Relaxed structures: Pm-3m TlBr(110) on P63/mmc MoSe2(0001)

5 cells of TlBr(110) on 12 of MoSe2(0001), with [1-12] along [11-20]; the film is strained by +2.6% and +0.5% in the plane and −1.1% along its normal. The learned potential PET-MAD placed the film on the substrate, for up to three pairs of terminations. DFT then relaxed up to 6 Å on each side of the interface, with the rest of the substrate held and the rest of the film rigid, and the same atoms of each slab alone.

The interface (35 Br, 48 Mo, 96 Se and 35 Tl atoms), relaxed in r2SCAN+rVV10:
214
Lattice="-9.9299 0 0 3.31 -11.466 0 0 0 57.6" pbc="T T F"
Se -4.96 -10.511 7.25
Se -1.65 -10.511 7.25
Se 1.66 -10.511 7.25
Se -6.615 -7.644 7.25
Se -3.305 -7.644 7.25
Se 0.005 -7.644 7.25
Se -8.27 -4.778 7.25
Se -4.96 -4.778 7.25
Se -1.65 -4.778 7.25
Se -6.615 -1.911 7.25
Se -3.305 -1.911 7.25
Se 0.005 -1.911 7.25
Mo -6.617 -9.556 8.905
Mo -3.307 -9.556 8.905
Mo 0.003 -9.556 8.905
Mo -4.962 -6.689 8.905
Mo -1.652 -6.689 8.905
Mo 1.658 -6.689 8.905
Mo -6.617 -3.823 8.905
Mo -3.307 -3.823 8.905
Mo 0.003 -3.823 8.905
Mo -8.272 -0.956 8.905
Mo -4.962 -0.956 8.905
Mo -1.652 -0.956 8.905
Se -4.962 -10.512 10.554
Se -1.653 -10.512 10.554
Se 1.657 -10.512 10.554
Se -6.618 -7.646 10.554
Se -3.308 -7.646 10.554
Se 0.002 -7.646 10.554
Se -8.273 -4.779 10.554
Se -4.962 -4.779 10.554
Se -1.653 -4.779 10.554
Se -6.617 -1.913 10.554
Se -3.307 -1.913 10.554
Se 0.002 -1.913 10.554
Se -6.62 -9.555 13.839
Se -3.31 -9.555 13.839
Se 0 -9.555 13.839
Se -4.965 -6.688 13.839
Se -1.655 -6.688 13.839
Se 1.655 -6.688 13.839
Se -6.62 -3.822 13.839
Se -3.31 -3.822 13.839
Se 0 -3.822 13.839
Se -8.275 -0.956 13.839
Se -4.965 -0.956 13.839
Se -1.655 -0.956 13.839
Mo -4.965 -10.51 15.498
Mo -1.655 -10.51 15.498
Mo 1.655 -10.51 15.498
Mo -6.62 -7.644 15.498
Mo -3.31 -7.644 15.498
Mo 0 -7.644 15.498
Mo -8.275 -4.777 15.498
Mo -4.965 -4.777 15.498
Mo -1.655 -4.777 15.498
Mo -6.62 -1.911 15.498
Mo -3.31 -1.911 15.498
Mo 0 -1.911 15.498
Se -6.62 -9.555 17.157
Se -3.31 -9.555 17.157
Se 0 -9.555 17.157
Se -4.965 -6.688 17.157
Se -1.655 -6.688 17.157
Se 1.655 -6.688 17.157
Se -6.62 -3.822 17.157
Se -3.31 -3.822 17.157
Se 0 -3.822 17.157
Se -8.275 -0.956 17.157
Se -4.965 -0.956 17.157
Se -1.655 -0.956 17.157
Se -4.965 -10.51 20.402
Se -1.655 -10.51 20.402
Se 1.655 -10.51 20.402
Se -6.62 -7.644 20.402
Se -3.31 -7.644 20.402
Se 0 -7.644 20.402
Se -8.275 -4.777 20.402
Se -4.965 -4.777 20.402
Se -1.655 -4.777 20.402
Se -6.62 -1.911 20.402
Se -3.31 -1.911 20.402
Se 0 -1.911 20.402
Mo -6.62 -9.555 22.061
Mo -3.31 -9.555 22.061
Mo 0 -9.555 22.061
Mo -4.965 -6.688 22.061
Mo -1.655 -6.688 22.061
Mo 1.655 -6.688 22.061
Mo -6.62 -3.822 22.061
Mo -3.31 -3.822 22.061
Mo 0 -3.822 22.061
Mo -8.275 -0.956 22.061
Mo -4.965 -0.956 22.061
Mo -1.655 -0.956 22.061
Se -4.965 -10.51 23.72
Se -1.655 -10.51 23.72
Se 1.655 -10.51 23.72
Se -6.62 -7.644 23.72
Se -3.31 -7.644 23.72
Se 0 -7.644 23.72
Se -8.275 -4.777 23.72
Se -4.965 -4.777 23.72
Se -1.655 -4.777 23.72
Se -6.62 -1.911 23.72
Se -3.31 -1.911 23.72
Se 0 -1.911 23.72
Se -6.621 -9.545 26.994
Se -3.316 -9.546 26.997
Se -0.001 -9.547 26.982
Se -4.969 -6.68 26.997
Se -1.665 -6.68 26.987
Se 1.661 -6.68 26.987
Se -6.617 -3.807 26.998
Se -3.317 -3.814 26.991
Se -0.004 -3.816 26.984
Se -8.277 -0.949 26.993
Se -4.969 -0.946 26.99
Se -1.657 -0.947 26.99
Mo -1.65 -10.503 28.645
Mo 1.652 -10.5 28.646
Mo -0.002 -7.633 28.634
Mo -8.28 -4.77 28.641
Mo -1.659 -4.769 28.644
Mo -3.313 -1.9 28.644
Mo -0.004 -1.907 28.646
Mo -4.974 -10.509 28.651
Mo -6.62 -7.635 28.656
Mo -3.316 -7.633 28.653
Mo -4.964 -4.771 28.655
Mo -6.621 -1.893 28.656
Se -6.626 -9.551 30.31
Se -3.311 -9.553 30.298
Se 0 -9.535 30.288
Se -4.969 -6.681 30.317
Se -1.652 -6.681 30.303
Se 1.647 -6.677 30.303
Se -6.625 -3.808 30.3
Se -3.308 -3.806 30.306
Se -0.004 -3.822 30.291
Se -8.289 -0.951 30.311
Se -4.957 -0.942 30.309
Se -1.658 -0.947 30.309
Tl -6.604 -11.29 33.685
Br 0 -10.161 33.744
Tl -3.359 -8.923 33.731
Br -6.638 -7.822 33.668
Tl -0.005 -6.682 33.674
Br -3.325 -5.51 33.656
Tl -6.599 -4.415 33.733
Br -0.027 -3.164 33.74
Tl -3.339 -2.056 33.666
Br -6.639 -0.929 33.67
Tl -1.671 -11.258 36.343
Br -4.998 -10.117 36.328
Tl 1.653 -8.98 36.345
Br -1.663 -7.8 36.34
Br -8.298 -5.53 36.341
Tl -1.672 -4.355 36.337
Br -4.956 -3.214 36.321
Tl -8.279 -2.074 36.345
Br -1.67 -0.935 36.32
Tl -4.975 -6.664 36.364
Tl -6.634 -11.253 39.127
Br -0.014 -10.106 39.127
Tl -3.324 -8.96 39.127
Br -6.634 -7.813 39.127
Tl -0.014 -6.667 39.127
Br -3.324 -5.52 39.127
Tl -6.634 -4.373 39.127
Br -0.014 -3.227 39.127
Tl -3.324 -2.08 39.127
Br -6.634 -0.933 39.127
Tl -1.669 -11.253 41.891
Br -4.979 -10.106 41.891
Tl 1.641 -8.96 41.891
Br -1.669 -7.813 41.891
Tl -4.979 -6.667 41.891
Br -8.289 -5.52 41.891
Tl -1.669 -4.373 41.891
Br -4.979 -3.227 41.891
Tl -8.289 -2.08 41.891
Br -1.669 -0.933 41.891
Tl -6.634 -11.253 44.654
Br -0.014 -10.106 44.654
Tl -3.324 -8.96 44.654
Br -6.634 -7.813 44.654
Tl -0.014 -6.667 44.654
Br -3.324 -5.52 44.654
Tl -6.634 -4.373 44.654
Br -0.014 -3.227 44.654
Tl -3.324 -2.08 44.654
Br -6.634 -0.933 44.654
Tl -1.655 -11.241 47.482
Br -4.981 -10.1 47.502
Tl 1.655 -8.948 47.482
Br -1.671 -7.806 47.502
Tl -4.965 -6.654 47.482
Br -8.29 -5.513 47.502
Tl -1.655 -4.361 47.482
Br -4.981 -3.22 47.502
Tl -8.275 -2.068 47.482
Br -1.671 -0.927 47.502
Tl -6.636 -11.259 50.197
Br -0.026 -10.097 50.198
Tl -3.326 -8.966 50.197
Br -6.646 -7.803 50.198
Tl -0.016 -6.673 50.197
Br -3.336 -5.51 50.198
Tl -6.636 -4.379 50.197
Br -0.025 -3.217 50.198
Tl -3.326 -2.086 50.197
Br -6.646 -0.924 50.198

The strained slab of Pm-3m TlBr(110) alone (35 Br and 35 Tl atoms), relaxed in r2SCAN+rVV10:
70
Lattice="-9.9299 0 0 3.31 -11.466 0 0 0 30.24" pbc="T T F"
Tl -6.593 -11.294 6.895
Br -0.03 -10.085 6.866
Tl -3.312 -8.967 6.898
Br -6.646 -7.788 6.863
Tl 0.01 -6.687 6.899
Br -3.343 -5.5 6.867
Tl -6.6 -4.411 6.901
Br -0.031 -3.203 6.863
Tl -3.317 -2.078 6.897
Br -6.651 -0.914 6.867
Tl -1.658 -11.243 9.537
Br -4.977 -10.1 9.532
Tl 1.659 -8.965 9.527
Br -1.672 -7.803 9.532
Tl -4.966 -6.666 9.548
Br -8.288 -5.514 9.533
Tl -1.655 -4.367 9.529
Br -4.978 -3.218 9.532
Tl -8.269 -2.091 9.537
Br -1.668 -0.925 9.53
Tl -6.634 -11.251 12.361
Br -0.014 -10.104 12.361
Tl -3.324 -8.958 12.361
Br -6.634 -7.811 12.361
Tl -0.014 -6.665 12.361
Br -3.324 -5.518 12.361
Tl -6.634 -4.371 12.361
Br -0.014 -3.225 12.361
Tl -3.324 -2.078 12.361
Br -6.634 -0.931 12.361
Tl -1.669 -11.251 15.124
Br -4.979 -10.104 15.124
Tl 1.641 -8.958 15.124
Br -1.669 -7.811 15.124
Tl -4.979 -6.665 15.124
Br -8.289 -5.518 15.124
Tl -1.669 -4.371 15.124
Br -4.979 -3.225 15.124
Tl -8.289 -2.078 15.124
Br -1.669 -0.931 15.124
Tl -6.634 -11.251 17.887
Br -0.014 -10.104 17.887
Tl -3.324 -8.958 17.887
Br -6.634 -7.811 17.887
Tl -0.014 -6.665 17.887
Br -3.324 -5.518 17.887
Tl -6.634 -4.371 17.887
Br -0.014 -3.225 17.887
Tl -3.324 -2.078 17.887
Br -6.634 -0.931 17.887
Tl -1.655 -11.239 20.716
Br -4.981 -10.098 20.735
Tl 1.655 -8.946 20.716
Br -1.671 -7.804 20.735
Tl -4.965 -6.652 20.716
Br -8.29 -5.511 20.735
Tl -1.655 -4.359 20.716
Br -4.981 -3.218 20.735
Tl -8.275 -2.066 20.716
Br -1.671 -0.925 20.735
Tl -6.636 -11.257 23.431
Br -0.025 -10.095 23.432
Tl -3.326 -8.964 23.431
Br -6.646 -7.801 23.432
Tl -0.016 -6.671 23.431
Br -3.336 -5.508 23.432
Tl -6.636 -4.377 23.431
Br -0.026 -3.215 23.432
Tl -3.326 -2.084 23.431
Br -6.646 -0.922 23.432
